Relaxed structures: F-43m GaN(100) on P42/mnm GeO2(100)

4 cells of GaN(100) on 3 of GeO2(100), with [010] along [010]; the film is strained by −2.2% and −4.1% in the plane and +3.3% along its normal. The learned potential PET-MAD placed the film on the substrate, for up to three pairs of terminations. DFT then relaxed up to 6 Å on each side of the interface, with the rest of the substrate held and the rest of the film rigid, and the same atoms of each slab alone.

The strained slab of F-43m GaN(100) alone (36 Ga and 36 N atoms), relaxed in r2SCAN+rVV10:
72
Lattice="0 4.3996 0 -8.6258 0 0 0 0 34.56" pbc="T T F"
N -7.518 1.583 6.825
N -3.23 1.567 6.817
Ga -6.869 0.372 8
Ga -2.564 0.375 8.001
Ga -4.419 2.26 7.99
Ga -0.097 2.258 7.993
N -5.612 1.305 9.172
N -1.299 1.305 9.166
N -7.809 3.542 9.154
N -3.496 3.54 9.153
Ga -4.549 0.225 10.342
Ga -0.237 0.226 10.34
Ga -6.697 2.439 10.3
Ga -2.384 2.439 10.298
N -7.773 1.339 11.477
N -3.458 1.339 11.477
N -5.63 3.525 11.481
N -1.318 3.525 11.48
Ga -6.703 0.236 12.636
Ga -2.389 0.236 12.636
Ga -4.541 2.43 12.636
Ga -0.229 2.431 12.636
N -5.621 1.333 13.793
N -1.309 1.333 13.793
N -7.778 3.533 13.793
N -3.465 3.533 13.793
Ga -4.543 0.234 14.954
Ga -0.23 0.234 14.954
Ga -6.7 2.433 14.954
Ga -2.387 2.433 14.954
N -7.778 1.333 16.114
N -3.465 1.333 16.114
N -5.621 3.533 16.114
N -1.309 3.533 16.114
Ga -6.7 0.234 17.275
Ga -2.387 0.234 17.275
Ga -4.543 2.433 17.275
Ga -0.23 2.433 17.275
N -5.621 1.333 18.436
N -1.309 1.333 18.436
N -7.778 3.533 18.436
N -3.465 3.533 18.436
Ga -4.543 0.234 19.597
Ga -0.23 0.234 19.597
Ga -6.7 2.433 19.597
Ga -2.387 2.433 19.597
N -7.778 1.333 20.758
N -3.465 1.333 20.758
N -5.621 3.533 20.758
N -1.309 3.533 20.758
Ga -6.7 0.234 21.919
Ga -2.387 0.234 21.919
Ga -4.543 2.433 21.919
Ga -0.23 2.433 21.919
N -5.622 1.334 23.085
N -1.309 1.334 23.085
N -7.775 3.53 23.077
N -3.462 3.53 23.077
Ga -4.533 0.225 24.225
Ga -0.22 0.225 24.225
Ga -6.705 2.441 24.236
Ga -2.392 2.441 24.236
N -7.775 1.321 25.393
N -3.462 1.321 25.393
N -5.607 3.533 25.405
N -1.294 3.533 25.405
Ga -6.521 0.386 26.553
Ga -2.208 0.386 26.553
Ga -4.685 2.258 26.554
Ga -0.372 2.258 26.554
N -5.718 1.435 27.782
N -1.406 1.435 27.782

The interface (36 Ga, 24 Ge, 36 N and 48 O atoms), relaxed in r2SCAN+rVV10:
144
Lattice="0 4.3996 0 -8.6258 0 0 0 0 53.76" pbc="T T F"
O -5.751 1.603 7.215
O -2.876 1.603 7.215
O -0.001 1.603 7.215
Ge -7.189 2.125 8.188
Ge -4.314 2.125 8.188
Ge -1.438 2.125 8.188
O -5.75 3.203 8.958
O -2.875 3.203 8.958
O 0 3.203 8.958
O -7.188 0.923 9.572
O -4.313 0.923 9.572
O -1.438 0.923 9.572
Ge -5.75 0.002 10.386
Ge -2.875 0.002 10.386
Ge 0 0.002 10.386
O -7.188 3.545 11.23
O -4.312 3.545 11.23
O -1.437 3.545 11.23
O -5.751 1.345 11.738
O -2.875 1.345 11.738
O 0 1.345 11.738
Ge -7.188 2.2 12.589
Ge -4.313 2.2 12.589
Ge -1.438 2.2 12.589
O -5.751 3.055 13.444
O -2.875 3.055 13.444
O 0 3.055 13.444
O -7.188 0.856 13.933
O -4.313 0.856 13.933
O -1.438 0.856 13.933
Ge -5.751 0 14.789
Ge -2.875 0 14.789
Ge 0 0 14.789
O -7.188 3.544 15.644
O -4.313 3.544 15.644
O -1.438 3.544 15.644
O -5.751 1.344 16.133
O -2.875 1.344 16.133
O 0 1.344 16.133
Ge -7.188 2.2 16.988
Ge -4.313 2.2 16.988
Ge -1.438 2.2 16.988
O -5.751 3.055 17.844
O -2.875 3.055 17.844
O 0 3.055 17.844
O -7.188 0.856 18.332
O -4.313 0.856 18.332
O -1.438 0.856 18.332
Ge -5.751 0 19.188
Ge -2.875 0 19.188
Ge 0 0 19.188
O -7.189 3.539 20.015
O -4.301 3.539 20.049
O -1.45 3.533 20.045
O -5.747 1.343 20.535
O -2.879 1.307 20.549
O -0.006 1.344 20.538
Ge -7.191 2.22 21.363
Ge -4.311 2.196 21.392
Ge -1.444 2.198 21.393
O -8.619 3.164 22.166
O -5.761 3.163 22.154
O -2.879 2.922 22.375
O -7.188 1.033 22.773
O -4.419 1.052 22.893
O -1.338 1.054 22.886
Ge -8.612 4.375 23.509
Ge -5.756 4.351 23.514
Ge -2.882 1.745 24.009
O -7.183 3.882 24.537
O -4.584 3.667 24.687
O -1.14 3.748 24.732
Ga -4.901 3.542 26.434
Ga -0.612 3.58 26.422
N -5.916 2.467 27.541
N -8.177 0.173 27.564
N -3.856 0.174 27.576
N -1.586 2.483 27.567
Ga -4.884 1.329 28.671
Ga -0.57 1.329 28.678
Ga -7.041 3.519 28.665
Ga -2.728 3.524 28.685
N -5.975 0.233 29.851
N -1.656 0.235 29.863
N -8.105 2.417 29.858
N -3.799 2.414 29.862
Ga -7.04 1.322 31.015
Ga -2.729 1.324 31.018
Ga -4.888 3.526 30.995
Ga -0.569 3.524 30.998
N -8.121 0.221 32.171
N -3.812 0.22 32.17
N -5.959 2.427 32.169
N -1.646 2.428 32.17
Ga -4.886 1.323 33.322
Ga -0.573 1.323 33.322
Ga -7.042 3.522 33.322
Ga -2.729 3.522 33.322
N -5.964 0.223 34.483
N -1.651 0.223 34.483
N -8.12 2.423 34.483
N -3.807 2.423 34.483
Ga -7.042 1.323 35.644
Ga -2.729 1.323 35.644
Ga -4.886 3.522 35.644
Ga -0.573 3.522 35.644
N -8.12 0.223 36.805
N -3.807 0.223 36.805
N -5.964 2.423 36.805
N -1.651 2.423 36.805
Ga -4.886 1.323 37.966
Ga -0.573 1.323 37.966
Ga -7.042 3.522 37.966
Ga -2.729 3.522 37.966
N -5.964 0.223 39.127
N -1.651 0.223 39.127
N -8.12 2.423 39.127
N -3.807 2.423 39.127
Ga -7.042 1.323 40.288
Ga -2.729 1.323 40.288
Ga -4.886 3.522 40.288
Ga -0.573 3.522 40.288
N -8.12 0.223 41.449
N -3.807 0.223 41.449
N -5.964 2.423 41.449
N -1.651 2.423 41.449
Ga -4.884 1.323 42.604
Ga -0.571 1.323 42.604
Ga -7.04 3.523 42.604
Ga -2.727 3.523 42.604
N -5.962 0.226 43.76
N -1.649 0.226 43.76
N -8.117 2.418 43.758
N -3.804 2.418 43.758
Ga -7.04 1.323 44.93
Ga -2.727 1.323 44.93
Ga -4.879 3.523 44.914
Ga -0.566 3.523 44.914
N -8.199 0.297 46.097
N -3.886 0.297 46.097
N -5.878 2.349 46.092
N -1.565 2.349 46.092
Ga -7.037 3.523 46.708
Ga -2.724 3.523 46.708

The strained slab of F-43m GaN(100) alone (36 Ga and 36 N atoms), relaxed in r2SCAN+rVV10:
72
Lattice="0 4.3996 0 -8.6258 0 0 0 0 33.6" pbc="T T F"
Ga -4.924 3.502 6.886
Ga -0.611 3.501 6.886
N -8.073 0.279 7.503
N -3.76 0.28 7.503
N -6.089 2.325 7.503
N -1.776 2.325 7.504
Ga -4.924 1.303 8.667
Ga -0.611 1.302 8.667
Ga -7.081 3.502 8.684
Ga -2.768 3.502 8.684
N -6.003 0.208 9.846
N -1.69 0.207 9.846
N -8.159 2.398 9.845
N -3.846 2.398 9.846
Ga -7.08 1.303 11.002
Ga -2.767 1.303 11.002
Ga -4.924 3.503 11
Ga -0.611 3.502 11
N -8.158 0.203 12.159
N -3.846 0.202 12.159
N -6.002 2.403 12.159
N -1.689 2.403 12.159
Ga -4.923 1.303 13.315
Ga -0.61 1.303 13.315
Ga -7.08 3.503 13.315
Ga -2.767 3.503 13.315
N -6.002 0.203 14.476
N -1.689 0.203 14.476
N -8.158 2.403 14.476
N -3.845 2.403 14.476
Ga -7.08 1.303 15.637
Ga -2.767 1.303 15.637
Ga -4.923 3.503 15.637
Ga -0.61 3.503 15.637
N -8.158 0.203 16.798
N -3.845 0.203 16.798
N -6.002 2.403 16.798
N -1.689 2.403 16.798
Ga -4.923 1.303 17.959
Ga -0.61 1.303 17.959
Ga -7.08 3.503 17.959
Ga -2.767 3.503 17.959
N -6.002 0.203 19.12
N -1.689 0.203 19.12
N -8.158 2.403 19.12
N -3.845 2.403 19.12
Ga -7.08 1.303 20.281
Ga -2.767 1.303 20.281
Ga -4.923 3.503 20.281
Ga -0.61 3.503 20.281
N -8.158 0.203 21.442
N -3.845 0.203 21.442
N -6.002 2.403 21.442
N -1.689 2.403 21.442
Ga -4.922 1.303 22.597
Ga -0.609 1.303 22.597
Ga -7.078 3.504 22.597
Ga -2.765 3.504 22.597
N -6 0.207 23.753
N -1.687 0.207 23.753
N -8.154 2.398 23.75
N -3.841 2.398 23.75
Ga -7.078 1.304 24.923
Ga -2.765 1.304 24.923
Ga -4.917 3.503 24.907
Ga -0.604 3.503 24.907
N -8.236 0.278 26.09
N -3.924 0.278 26.09
N -5.916 2.329 26.085
N -1.603 2.329 26.085
Ga -7.074 3.503 26.701
Ga -2.761 3.503 26.701
